Relaxed point defects in Zn4B6O13 (I-43m)

Each is one defect in a periodic cell, named by the atoms that it adds and removes. Nearby atoms may have rearranged, and its site needn't be the most stable one. Unless it was free, the lattice is the bulk crystal's, which may come from another functional.

B in place of one O atom (B25O51Zn16, charge +5), loosely relaxed in r2SCAN:
92
Lattice="-7.4626 -7.4626 0 -7.4626 0 -7.4626 0 -7.4626 -7.4626" pbc="T T T"
Zn -13.725 -13.722 -14.131
Zn -8.598 -8.598 -13.82
Zn -10.075 -12.423 -12.356
Zn -12.428 -10.097 -12.338
O -8.471 -8.472 -11.831
O -11.102 -11.122 -11.297
B -7.39 -9.339 -11.217
B -9.334 -7.391 -11.211
B -5.399 -7.71 -11.079
B -7.702 -5.405 -11.095
Zn -9.815 -9.803 -10.849
O -6.405 -8.449 -10.545
O -8.451 -6.4 -10.548
O -4.939 -6.647 -10.279
O -6.614 -4.968 -10.341
O -8.04 -10.122 -10.179
O -10.116 -8.037 -10.171
B -5.564 -5.562 -9.704
Zn -11.185 -11.286 -9.402
B -7.471 -11.2 -9.361
B -11.199 -7.47 -9.357
B -3.474 -7.645 -9.136
B -7.678 -3.435 -9.122
Zn -8.428 -13.758 -8.703
Zn -13.744 -8.439 -8.697
O -8.553 -11.828 -8.555
O -11.821 -8.546 -8.552
O -5.016 -4.98 -8.568
O -6.438 -10.581 -8.517
Zn -6.365 -8.657 -8.51
O -4.356 -8.499 -8.485
O -2.973 -6.521 -8.484
O -10.583 -6.429 -8.519
Zn -8.662 -6.359 -8.516
O -8.51 -4.347 -8.493
O -6.54 -2.966 -8.492
O -10.19 -10.197 -8.155
B -9.325 -11.206 -7.5
B -5.619 -11.206 -7.476
B -11.209 -9.336 -7.511
O -7.476 -7.467 -7.46
B -11.21 -5.614 -7.479
B -3.747 -9.386 -7.414
B -3.536 -5.852 -7.381
B -9.395 -3.744 -7.415
B -5.837 -3.576 -7.43
O -2.785 -4.79 -6.896
O -4.792 -2.799 -6.925
O -4.812 -10.173 -6.834
O -10.18 -4.806 -6.837
O -4.36 -6.487 -6.468
O -6.487 -4.369 -6.491
O -6.453 -11.845 -6.414
O -8.57 -10.608 -6.428
O -10.619 -8.581 -6.424
O -3.098 -8.562 -6.383
O -11.847 -6.454 -6.42
O -8.563 -3.099 -6.388
Zn -8.633 -8.623 -6.339
Zn -6.348 -6.347 -6.314
B -7.487 -11.194 -5.628
B -11.197 -7.487 -5.632
B -3.737 -7.529 -5.569
B -7.518 -3.739 -5.586
Zn -4.859 -2.687 -4.958
Zn -2.69 -4.864 -4.922
O -6.894 -10.178 -4.79
O -4.773 -8.127 -4.763
O -10.181 -6.89 -4.799
O -2.681 -6.809 -4.8
O -8.112 -4.775 -4.777
O -0.647 -4.826 -4.784
O -6.805 -2.68 -4.809
O -4.831 -0.636 -4.778
O -8.557 -8.55 -4.392
O -6.417 -6.42 -4.389
B -7.501 -9.325 -3.773
B -9.334 -7.495 -3.776
B -5.617 -7.477 -3.755
B -7.474 -5.615 -3.762
O -3.781 -3.766 -3.767
O -6.466 -8.527 -3.141
O -8.536 -6.455 -3.149
O -4.817 -6.865 -2.679
O -6.866 -4.817 -2.681
O -0.707 -2.736 -2.723
O -2.746 -0.688 -2.72
Zn -4.912 -4.907 -2.61
Zn -2.699 -2.676 -2.606
O -4.834 -4.829 -0.625
O -2.723 -2.716 -0.632
O -7.47 -7.472 -0.025

B in place of one O atom (B25O51Zn16, charge -1, atomic moments summing to 1.4 μB), loosely relaxed in r2SCAN:
92
Lattice="-7.4626 -7.4626 0 -7.4626 0 -7.4626 0 -7.4626 -7.4626" pbc="T T T"
Zn -13.677 -13.837 -13.835
Zn -8.711 -8.554 -13.835
Zn -10.057 -12.338 -12.338
Zn -12.333 -10.058 -12.335
O -8.533 -8.533 -11.842
O -6.394 -6.396 -11.84
O -11.19 -11.195 -11.195
B -7.478 -9.333 -11.215
B -9.323 -7.474 -11.216
B -5.607 -7.457 -11.217
B -7.451 -5.599 -11.211
O -6.438 -8.502 -10.585
O -8.491 -6.433 -10.581
O -10.125 -8.093 -10.16
O -4.805 -6.835 -10.163
Zn -12.333 -12.336 -10.057
Zn -10.055 -10.054 -10.052
O -8.098 -10.148 -10.148
O -6.827 -4.782 -10.149
B -7.479 -11.215 -9.332
B -11.163 -7.466 -9.339
B -3.769 -7.463 -9.338
B -7.451 -3.72 -9.331
Zn -8.711 -13.835 -8.554
Zn -13.676 -8.555 -8.555
Zn -6.346 -8.627 -8.626
Zn -8.581 -6.311 -8.622
O -8.532 -11.844 -8.532
O -6.437 -10.586 -8.5
O -11.74 -8.542 -8.541
O -4.39 -8.517 -8.515
O -10.536 -6.417 -8.514
O -3.185 -6.39 -8.542
O -8.492 -4.351 -8.497
O -6.396 -3.089 -8.534
O -10.125 -10.161 -8.091
O -4.805 -4.768 -8.096
B -9.322 -11.217 -7.473
B -5.607 -11.219 -7.455
B -11.164 -9.34 -7.465
B -3.769 -9.34 -7.461
O -7.46 -7.469 -7.467
B -11.163 -5.592 -7.464
B -3.769 -5.593 -7.469
B -9.322 -3.716 -7.455
B -5.608 -3.714 -7.475
B -7.46 -0.002 -7.464
O -4.805 -10.164 -6.833
O -10.126 -4.771 -6.836
O -2.711 -4.779 -6.838
O -4.758 -2.692 -6.833
O -6.395 -11.841 -6.395
O -8.491 -10.581 -6.432
O -10.537 -8.516 -6.416
O -3.185 -8.542 -6.388
O -11.739 -6.39 -6.387
O -4.39 -6.415 -6.414
O -6.438 -4.347 -6.429
O -8.534 -3.087 -6.397
Zn -8.581 -8.623 -6.307
Zn -6.347 -6.309 -6.307
B -7.452 -11.212 -5.598
B -11.163 -7.466 -5.59
B -3.769 -7.469 -5.592
B -7.48 -3.718 -5.599
Zn -2.59 -4.882 -4.88
Zn -4.873 -2.593 -4.877
O -6.827 -10.151 -4.781
O -4.805 -8.097 -4.767
O -10.125 -6.837 -4.769
O -2.711 -6.838 -4.778
O -8.1 -4.784 -4.782
O -0.636 -4.767 -4.765
O -6.826 -2.704 -4.767
O -4.757 -0.637 -4.776
O -8.491 -8.499 -4.348
O -6.438 -6.431 -4.346
B -7.451 -9.333 -3.719
B -9.323 -7.457 -3.714
B -5.608 -7.476 -3.713
B -7.479 -5.599 -3.715
O -3.724 -3.733 -3.733
O -6.396 -8.535 -3.088
O -8.534 -6.398 -3.087
O -4.758 -6.833 -2.691
O -6.825 -4.767 -2.701
O -0.634 -2.702 -2.7
O -2.71 -0.631 -2.688
Zn -4.872 -4.878 -2.592
Zn -2.588 -2.586 -2.584
O -4.757 -4.778 -0.635
O -2.709 -2.69 -0.627

B in place of one O atom (B25O51Zn16, charge +2, atomic moments summing to 0.7 μB), loosely relaxed in r2SCAN:
92
Lattice="-7.4626 -7.4626 0 -7.4626 0 -7.4626 0 -7.4626 -7.4626" pbc="T T T"
Zn -8.647 -8.572 -13.958
Zn -13.799 -13.852 -13.553
Zn -10.053 -12.351 -12.323
Zn -12.326 -10.05 -12.339
O -8.312 -8.183 -11.845
B -7.137 -7.238 -11.695
O -11.192 -11.2 -11.208
B -7.467 -9.357 -11.241
B -5.141 -7.688 -11.102
B -9.534 -7.297 -11.141
B -7.679 -5.562 -11.136
O -6.426 -8.193 -10.69
O -8.824 -6.221 -10.475
O -8.066 -10.022 -10.178
O -10.205 -8.11 -10.201
O -4.604 -6.782 -10.244
O -6.87 -4.862 -10.161
Zn -12.376 -12.26 -10.062
Zn -10.096 -10.072 -10.053
B -7.45 -11.166 -9.354
B -11.248 -7.473 -9.318
B -3.591 -7.445 -9.295
B -7.469 -3.752 -9.32
Zn -8.508 -13.744 -8.599
O -8.517 -11.784 -8.58
Zn -13.793 -8.599 -8.607
O -4.34 -8.485 -8.551
O -6.391 -3.124 -8.552
O -6.424 -10.546 -8.514
O -11.837 -8.535 -8.531
O -10.605 -6.459 -8.467
O -3.026 -6.415 -8.485
Zn -8.661 -6.312 -8.482
O -8.492 -4.365 -8.461
Zn -6.27 -8.618 -8.382
O -10.133 -10.137 -8.128
O -4.768 -4.785 -8.128
B -9.315 -11.177 -7.497
B -5.612 -11.232 -7.45
B -11.171 -9.322 -7.497
B -3.741 -9.345 -7.472
O -14.892 -7.445 -7.472
B -3.715 -5.591 -7.484
B -5.58 -3.727 -7.498
O -7.448 -7.436 -7.448
B -11.23 -5.624 -7.429
B -9.347 -3.735 -7.45
O -2.681 -4.754 -6.859
O -4.749 -2.688 -6.859
O -4.815 -10.136 -6.848
O -10.167 -4.787 -6.82
O -8.476 -10.562 -6.459
O -10.493 -8.492 -6.49
O -4.381 -6.42 -6.468
O -6.43 -11.881 -6.402
O -3.118 -8.513 -6.419
O -6.404 -4.316 -6.417
O -8.529 -3.061 -6.4
Zn -8.547 -8.619 -6.31
O -11.831 -6.455 -6.337
Zn -6.326 -6.277 -6.309
B -7.466 -11.204 -5.602
B -11.065 -7.491 -5.629
B -3.79 -7.458 -5.627
B -7.477 -3.713 -5.619
Zn -4.842 -2.773 -4.96
Zn -2.64 -4.822 -4.921
O -6.814 -10.184 -4.775
O -4.816 -8.091 -4.806
O -10.061 -6.852 -4.798
O -2.774 -6.793 -4.799
O -8.088 -4.736 -4.783
O -0.689 -4.748 -4.769
O -6.826 -2.621 -4.788
O -4.552 -0.79 -4.708
O -8.469 -8.526 -4.364
O -6.412 -6.393 -4.365
B -7.44 -9.355 -3.732
B -9.245 -7.465 -3.728
B -5.617 -7.463 -3.738
B -7.446 -5.567 -3.744
O -3.733 -3.736 -3.712
O -6.412 -8.522 -3.104
O -8.465 -6.397 -3.098
O -4.798 -6.829 -2.687
O -6.811 -4.699 -2.734
O -0.618 -2.724 -2.692
O -2.589 -0.631 -2.654
Zn -4.854 -4.883 -2.562
Zn -2.565 -2.606 -2.6
O -4.798 -4.803 -0.606
O -2.701 -2.695 -0.63

B in place of one O atom (B25O51Zn16, charge +4, atomic moments summing to 0.6 μB), loosely relaxed in r2SCAN:
92
Lattice="-7.4626 -7.4626 0 -7.4626 0 -7.4626 0 -7.4626 -7.4626" pbc="T T T"
O -7.372 -7.484 -14.801
Zn -8.642 -8.619 -13.811
Zn -13.785 -13.819 -13.472
Zn -10.056 -12.291 -12.525
Zn -12.336 -10.105 -12.293
O -8.522 -8.491 -11.856
B -7.488 -9.328 -11.252
B -9.341 -7.436 -11.253
O -11.002 -11.238 -11.168
B -5.564 -7.579 -11.185
B -7.587 -5.512 -11.123
O -6.461 -8.439 -10.581
O -8.437 -6.438 -10.569
O -8.091 -10.139 -10.19
O -10.152 -8.001 -10.192
O -6.586 -4.991 -10.23
Zn -10.057 -9.872 -10.122
O -4.913 -6.676 -10.137
Zn -10.104 -12.462 -9.953
B -5.51 -5.515 -9.583
B -7.467 -11.175 -9.381
B -11.224 -7.429 -9.371
B -3.678 -7.545 -9.267
B -7.642 -3.459 -9.173
O -8.621 -11.862 -8.602
Zn -6.412 -8.655 -8.563
Zn -13.724 -8.476 -8.606
O -11.808 -8.521 -8.566
Zn -8.692 -6.352 -8.562
O -3.054 -6.424 -8.567
O -8.527 -4.338 -8.554
Zn -8.233 -13.808 -8.544
O -6.503 -10.584 -8.478
O -4.416 -8.478 -8.51
O -10.617 -6.397 -8.547
O -6.507 -3.009 -8.533
O -4.984 -4.958 -8.399
O -10.131 -10.125 -8.146
B -9.394 -11.185 -7.487
B -5.64 -11.234 -7.458
B -3.778 -9.356 -7.454
B -11.203 -9.337 -7.529
O -7.516 -7.47 -7.476
B -3.745 -5.696 -7.481
B -11.274 -5.602 -7.514
B -9.4 -3.721 -7.497
B -5.731 -3.685 -7.526
O -4.771 -2.791 -6.953
O -10.201 -4.781 -6.926
O -2.847 -4.743 -6.913
O -4.814 -10.179 -6.827
O -4.413 -6.458 -6.497
O -6.464 -4.378 -6.51
O -6.46 -11.875 -6.4
O -8.563 -10.631 -6.424
O -10.618 -8.548 -6.42
O -3.131 -8.524 -6.437
O -11.865 -6.434 -6.435
O -8.563 -3.115 -6.449
Zn -8.645 -8.641 -6.338
Zn -6.389 -6.36 -6.313
B -7.465 -11.188 -5.607
B -3.759 -7.491 -5.612
B -11.194 -7.45 -5.643
B -7.494 -3.726 -5.643
Zn -4.884 -2.636 -4.987
Zn -2.65 -4.859 -4.94
O -6.856 -10.134 -4.798
O -4.79 -8.111 -4.775
O -10.169 -6.812 -4.812
O -2.691 -6.804 -4.834
O -8.099 -4.77 -4.805
O -6.84 -2.669 -4.835
O -0.622 -4.775 -4.717
O -4.776 -0.62 -4.743
O -8.534 -8.48 -4.373
O -6.476 -6.44 -4.375
B -7.48 -9.301 -3.76
B -9.379 -7.472 -3.78
B -7.464 -5.572 -3.774
O -3.776 -3.739 -3.806
B -5.626 -7.472 -3.744
O -6.464 -8.503 -3.095
O -8.614 -6.359 -3.079
O -2.8 -0.643 -2.755
O -4.83 -6.827 -2.701
O -6.856 -4.792 -2.691
O -0.695 -2.711 -2.743
Zn -4.877 -4.871 -2.629
Zn -2.696 -2.626 -2.647
O -4.851 -4.793 -0.663
O -2.736 -2.677 -0.679

B in place of one Zn atom (B25O52Zn15, charge +1), loosely relaxed in r2SCAN:
92
Lattice="-7.4626 -7.4626 0 -7.4626 0 -7.4626 0 -7.4626 -7.4626" pbc="T T T"
Zn -8.581 -8.582 -13.83
B -13.222 -13.228 -13.228
Zn -10.017 -12.312 -12.315
Zn -12.309 -10.025 -12.311
O -6.292 -6.292 -12.037
O -8.549 -8.551 -11.85
O -11.186 -11.194 -11.195
B -7.482 -9.327 -11.22
B -9.323 -7.486 -11.22
B -5.532 -7.511 -11.207
B -7.51 -5.533 -11.209
O -6.463 -8.424 -10.61
O -8.421 -6.465 -10.61
O -4.78 -6.819 -10.191
O -6.819 -4.779 -10.194
O -8.063 -10.122 -10.121
O -10.12 -8.07 -10.124
Zn -12.309 -12.309 -10.024
Zn -10.036 -10.043 -10.044
B -7.482 -11.22 -9.324
B -11.216 -7.483 -9.328
B -3.736 -7.466 -9.334
B -7.465 -3.735 -9.335
Zn -8.579 -13.832 -8.581
Zn -13.823 -8.583 -8.585
O -11.841 -8.552 -8.553
Zn -6.346 -8.634 -8.628
Zn -8.62 -6.352 -8.63
O -8.55 -11.849 -8.549
O -4.384 -8.521 -8.52
O -3.114 -6.423 -8.523
O -8.517 -4.389 -8.52
O -6.421 -3.115 -8.526
O -6.462 -10.612 -8.422
O -10.6 -6.466 -8.426
O -10.121 -10.122 -8.07
O -4.784 -4.783 -8.096
B -9.325 -11.217 -7.486
B -5.535 -11.215 -7.505
B -11.216 -9.325 -7.484
B -3.737 -9.337 -7.464
O -7.47 -7.48 -7.483
B -3.735 -5.607 -7.474
B -11.201 -5.535 -7.517
B -9.331 -3.736 -7.466
B -5.607 -3.734 -7.475
O -4.78 -10.195 -6.817
O -10.186 -4.784 -6.824
O -2.692 -4.772 -6.842
O -4.772 -2.692 -6.84
O -8.424 -10.601 -6.466
O -10.604 -8.423 -6.465
Zn -8.625 -8.619 -6.354
O -3.114 -8.525 -6.422
O -4.362 -6.418 -6.419
O -6.416 -4.362 -6.419
O -8.521 -3.114 -6.423
O -6.285 -12.037 -6.297
O -12.029 -6.295 -6.293
Zn -6.33 -6.331 -6.33
B -3.736 -7.476 -5.609
B -7.471 -3.734 -5.609
B -7.519 -11.199 -5.533
B -11.21 -7.51 -5.537
Zn -2.672 -4.905 -4.902
Zn -4.895 -2.671 -4.901
O -6.822 -10.189 -4.782
O -4.783 -8.098 -4.783
O -10.189 -6.823 -4.784
O -2.692 -6.844 -4.775
O -8.091 -4.784 -4.786
O -0.697 -4.752 -4.758
O -6.834 -2.694 -4.773
O -4.752 -0.702 -4.752
O -8.518 -8.517 -4.392
O -6.418 -6.418 -4.363
B -7.467 -9.331 -3.736
B -9.333 -7.466 -3.737
B -5.606 -7.472 -3.736
B -7.472 -5.607 -3.735
O -3.731 -3.739 -3.739
O -6.42 -8.523 -3.118
O -8.524 -6.422 -3.116
O -4.769 -6.836 -2.696
Zn -4.899 -4.897 -2.671
O -6.837 -4.774 -2.692
O -0.637 -2.701 -2.703
O -2.704 -0.638 -2.704
Zn -2.593 -2.592 -2.593
O -4.748 -4.755 -0.702
O -2.702 -2.704 -0.637
O -0.062 -0.072 -0.069
